Relaxed structures: P21/m ZrS3(001) on P63/mmc CuAlO2(11-20)

3 cells of ZrS3(001) on 1 of CuAlO2(11-20), with [100] along [1-100]; the film is strained by +3.5% and −4.6% in the plane and −0.4% along its normal. The learned potential PET-MAD placed the film on the substrate, for up to three pairs of terminations. DFT then relaxed up to 6 Å on each side of the interface, with the rest of the substrate held and the rest of the film rigid, and the same atoms of each slab alone.

The interface (26 Al, 26 Cu, 52 O, 54 S and 18 Zr atoms), relaxed in r2SCAN+rVV10:
176
Lattice="4.9078 0 0 0 11.297 0 0 0 57.6" pbc="T T F"
O 3.458 0.955 7.128
O 3.457 4.684 7.133
O 1.452 6.603 7.129
O 1.451 10.332 7.134
Cu 3.478 2.82 7.198
Cu 1.434 8.467 7.2
Al 0 5.644 7.385
Al 0.001 11.294 7.386
Al 2.454 5.647 8.465
Al 2.454 11.295 8.464
O 0.875 0.986 8.618
O 0.873 4.658 8.621
O 4.035 6.635 8.618
O 4.035 10.308 8.62
Cu 0.852 2.822 8.669
Cu 4.055 8.471 8.669
O 3.286 0.959 9.997
Cu 3.289 2.823 10.008
O 3.285 4.687 9.998
O 1.622 6.607 9.997
Cu 1.621 8.473 10.007
O 1.622 10.338 9.998
Al 4.907 -0.001 10.062
Al 4.907 5.649 10.063
Al 2.454 0 11.413
O 0.822 0.966 11.445
Cu 0.823 2.824 11.445
O 0.821 4.681 11.446
Al 2.454 5.649 11.413
O 4.088 6.616 11.446
Cu 4.088 8.473 11.445
O 4.087 10.33 11.446
Al 0 0 12.856
O 3.272 0.963 12.856
Cu 3.272 2.824 12.856
O 3.272 4.686 12.856
Al 0 5.649 12.856
O 1.636 6.611 12.856
Cu 1.636 8.473 12.856
O 1.636 10.334 12.856
Al 2.454 0 14.273
O 0.818 0.963 14.273
Cu 0.818 2.824 14.273
O 0.818 4.686 14.273
Al 2.454 5.649 14.273
O 4.09 6.611 14.273
Cu 4.09 8.473 14.273
O 4.09 10.334 14.273
Al 0 0 15.689
O 3.272 0.963 15.689
Cu 3.272 2.824 15.689
O 3.272 4.686 15.689
Al 0 5.649 15.689
O 1.636 6.611 15.689
Cu 1.636 8.473 15.689
O 1.636 10.334 15.689
Al 2.454 0 17.106
O 0.818 0.963 17.106
Cu 0.818 2.824 17.106
O 0.818 4.686 17.106
Al 2.454 5.649 17.106
O 4.09 6.611 17.106
Cu 4.09 8.473 17.106
O 4.09 10.334 17.106
Al 0 0 18.523
O 3.272 0.963 18.523
Cu 3.272 2.824 18.523
O 3.272 4.686 18.523
Al 0 5.649 18.523
O 1.636 6.611 18.523
Cu 1.636 8.473 18.523
O 1.636 10.334 18.523
O 0.822 0.971 19.934
Cu 0.823 2.825 19.93
O 0.822 4.678 19.934
O 4.092 6.614 19.933
Cu 4.092 8.473 19.927
O 4.092 10.331 19.933
Al 2.457 -0.001 19.959
Al 2.457 5.649 19.958
Al 0.009 0.002 21.33
Al 0.009 5.646 21.331
O 3.288 0.963 21.37
Cu 3.29 2.824 21.374
O 3.288 4.686 21.369
O 1.632 6.607 21.358
Cu 1.628 8.473 21.354
O 1.632 10.339 21.358
Cu 0.842 2.825 22.718
O 4.055 6.64 22.747
Cu 4.06 8.473 22.686
O 4.055 10.307 22.747
O 0.864 0.984 22.773
O 0.865 4.665 22.773
Al 2.467 0.011 22.88
Al 2.468 5.638 22.88
Al 0.005 5.695 24.04
Al 0.005 11.251 24.041
O 1.514 6.629 24.147
Cu 1.523 8.473 24.094
O 1.514 10.317 24.147
O 3.452 0.963 24.195
Cu 3.445 2.825 24.154
O 3.452 4.687 24.196
S 4.587 6.554 26.564
S 4.587 10.394 26.564
S 2.66 2.825 26.781
S 4.735 2.826 26.75
S 2.554 6.584 26.957
S 2.554 10.364 26.957
Zr 3.695 0.972 28.311
Zr 3.695 4.679 28.311
Zr 3.703 8.474 28.303
S 1.244 0.95 29.299
S 1.244 4.701 29.299
S 1.247 8.474 29.29
S 3.703 2.825 30.174
S 3.717 6.597 30.152
S 3.717 10.351 30.152
Zr 1.253 2.825 31.155
Zr 1.253 6.591 31.155
Zr 1.253 10.356 31.155
S 2.279 0.933 32.681
S 0.222 0.956 32.676
S 0.222 4.722 32.676
S 2.279 4.699 32.681
S 0.222 8.487 32.676
S 2.279 8.465 32.681
S 1.556 2.833 35.714
S 3.612 2.814 35.7
S 1.556 6.598 35.714
S 3.612 6.58 35.7
S 3.612 10.346 35.7
S 1.556 10.364 35.714
Zr 2.59 0.94 37.231
Zr 2.59 4.706 37.231
Zr 2.59 8.471 37.231
S 0.138 0.941 38.217
S 0.138 4.707 38.217
S 0.138 8.473 38.217
S 2.593 2.824 39.079
S 2.593 6.589 39.079
S 2.593 10.355 39.079
Zr 0.141 2.825 40.067
Zr 0.141 6.591 40.067
Zr 0.141 10.356 40.067
S 1.166 0.933 41.593
S 4.017 0.956 41.588
S 1.166 4.699 41.593
S 4.017 4.722 41.588
S 1.166 8.465 41.593
S 4.017 8.487 41.588
S 0.444 2.833 44.626
S 2.5 2.814 44.612
S 0.444 6.598 44.626
S 2.5 6.58 44.612
S 2.5 10.346 44.612
S 0.444 10.364 44.626
Zr 1.478 0.94 46.144
Zr 1.478 4.706 46.144
Zr 1.478 8.471 46.144
S 3.933 0.937 47.142
S 3.933 4.703 47.142
S 3.933 8.469 47.142
S 1.479 2.822 47.98
S 1.479 6.588 47.98
S 1.479 10.353 47.98
Zr 3.934 2.822 48.986
Zr 3.934 6.588 48.986
Zr 3.934 10.353 48.986
S 0.044 0.932 50.521
S 2.896 0.944 50.503
S 0.044 4.697 50.521
S 2.896 4.71 50.503
S 0.044 8.463 50.521
S 2.896 8.476 50.503

The strained slab of P21/m ZrS3(001) alone (54 S and 18 Zr atoms), relaxed in r2SCAN+rVV10:
72
Lattice="4.9078 0 0 0 11.297 0 0 0 38.4" pbc="T T F"
S 2.709 2.829 7.337
S 4.778 2.824 7.32
S 2.709 6.595 7.337
S 4.778 6.589 7.32
S 2.709 10.36 7.337
S 4.778 10.355 7.32
Zr 3.749 0.943 8.858
Zr 3.749 4.709 8.858
Zr 3.749 8.475 8.858
S 1.296 0.943 9.854
S 1.296 4.709 9.854
S 1.296 8.475 9.854
S 3.75 2.826 10.709
S 3.75 6.592 10.709
S 3.75 10.357 10.709
Zr 1.296 2.826 11.705
Zr 1.296 6.591 11.705
Zr 1.296 10.357 11.705
S 2.321 0.934 13.231
S 0.264 0.957 13.226
S 0.264 4.723 13.226
S 2.321 4.7 13.231
S 0.264 8.488 13.226
S 2.321 8.466 13.231
S 3.655 2.815 16.25
S 3.655 6.581 16.25
S 3.655 10.347 16.25
S 1.599 2.833 16.264
S 1.599 6.599 16.264
S 1.599 10.365 16.264
Zr 2.633 0.941 17.782
Zr 2.633 4.707 17.782
Zr 2.633 8.472 17.782
S 0.18 0.942 18.768
S 0.18 4.708 18.768
S 0.18 8.473 18.768
S 2.636 2.824 19.629
S 2.636 6.59 19.629
S 2.636 10.356 19.629
Zr 0.183 2.826 20.617
Zr 0.183 6.591 20.617
Zr 0.183 10.357 20.617
S 1.209 0.934 22.143
S 4.06 0.957 22.138
S 1.209 4.7 22.143
S 4.06 4.723 22.138
S 1.209 8.466 22.143
S 4.06 8.488 22.138
S 0.486 2.833 25.177
S 2.542 2.815 25.162
S 0.486 6.599 25.177
S 2.542 6.581 25.162
S 2.542 10.347 25.162
S 0.486 10.365 25.177
Zr 1.521 0.941 26.694
Zr 1.521 4.707 26.694
Zr 1.521 8.472 26.694
S 3.975 0.938 27.693
S 3.975 4.704 27.693
S 3.975 8.47 27.693
S 1.522 2.823 28.53
S 1.522 6.589 28.53
S 1.522 10.354 28.53
Zr 3.977 2.823 29.536
Zr 3.977 6.589 29.536
Zr 3.977 10.354 29.536
S 0.087 0.933 31.071
S 2.938 0.945 31.053
S 0.087 4.698 31.071
S 2.938 4.711 31.053
S 0.087 8.464 31.071
S 2.938 8.476 31.053
